Relaxed crystal structures

Sr2Pa2O7 (Fd-3m), relaxed in r2SCAN:
{"group": "Fd-3m", "origin": 2, "cell": {"a": 11.348}, "sites": [["Sr", "16c", 0, 0, 0], ["Pa", "16d", 0.5, 0.5, 0.5], ["O", "8a", 0.125, 0.125, 0.125], ["O", "48f", 0.4269, 0.125, 0.125]]}

Sr2Pa2O7 (Fd-3m), relaxed in SCAN:
{"group": "Fd-3m", "origin": 2, "cell": {"a": 11.31}, "sites": [["Sr", "16c", 0, 0, 0], ["Pa", "16d", 0.5, 0.5, 0.5], ["O", "8a", 0.125, 0.125, 0.125], ["O", "48f", 0.4265, 0.125, 0.125]]}

Yb2Pa2O7 (Fd-3m), relaxed in r2SCAN:
{"group": "Fd-3m", "origin": 2, "cell": {"a": 10.844}, "sites": [["Yb", "16c", 0, 0, 0], ["Pa", "16d", 0.5, 0.5, 0.5], ["O", "8a", 0.125, 0.125, 0.125], ["O", "48f", 0.401, 0.125, 0.125]]}

Eu2Pa2O7 (Fd-3m), relaxed in r2SCAN:
{"group": "Fd-3m", "origin": 2, "cell": {"a": 11.159}, "sites": [["Eu", "16c", 0, 0, 0], ["Pa", "16d", 0.5, 0.5, 0.5], ["O", "8a", 0.125, 0.125, 0.125], ["O", "48f", 0.4153, 0.125, 0.125]]}

Ba2U2O7 (Fd-3m), relaxed in r2SCAN:
{"group": "Fd-3m", "origin": 2, "cell": {"a": 11.499}, "sites": [["Ba", "16c", 0, 0, 0], ["U", "16d", 0.5, 0.5, 0.5], ["O", "8a", 0.125, 0.125, 0.125], ["O", "48f", 0.4344, 0.125, 0.125]]}

Ba2Pa2O7 (Fd-3m), relaxed in r2SCAN:
{"group": "Fd-3m", "origin": 2, "cell": {"a": 11.603}, "sites": [["Ba", "16c", 0, 0, 0], ["Pa", "16d", 0.5, 0.5, 0.5], ["O", "8a", 0.125, 0.125, 0.125], ["O", "48f", 0.4337, 0.125, 0.125]]}

Ba2Pa2O7 (Fd-3m), relaxed in r2SCANh:
{"group": "Fd-3m", "origin": 2, "cell": {"a": 11.583}, "sites": [["Ba", "16c", 0, 0, 0], ["Pa", "16d", 0.5, 0.5, 0.5], ["O", "8a", 0.125, 0.125, 0.125], ["O", "48f", 0.4341, 0.125, 0.125]]}

Sr2Pa2O7 (Imma), relaxed in r2SCAN:
{"group": "Imma", "cell": {"a": 8.112, "b": 11.197, "c": 8.017}, "sites": [["Sr", "4a", 0, 0, 0], ["Sr", "4c", 0.25, 0.25, 0.25], ["Pa", "4b", 0, 0, 0.5], ["Pa", "4d", 0.25, 0.25, 0.75], ["O", "4e", 0, 0.25, 0.8353], ["O", "8h", 0, 0.0957, 0.2717], ["O", "16j", 0.2132, 0.1187, 0.5556]]}
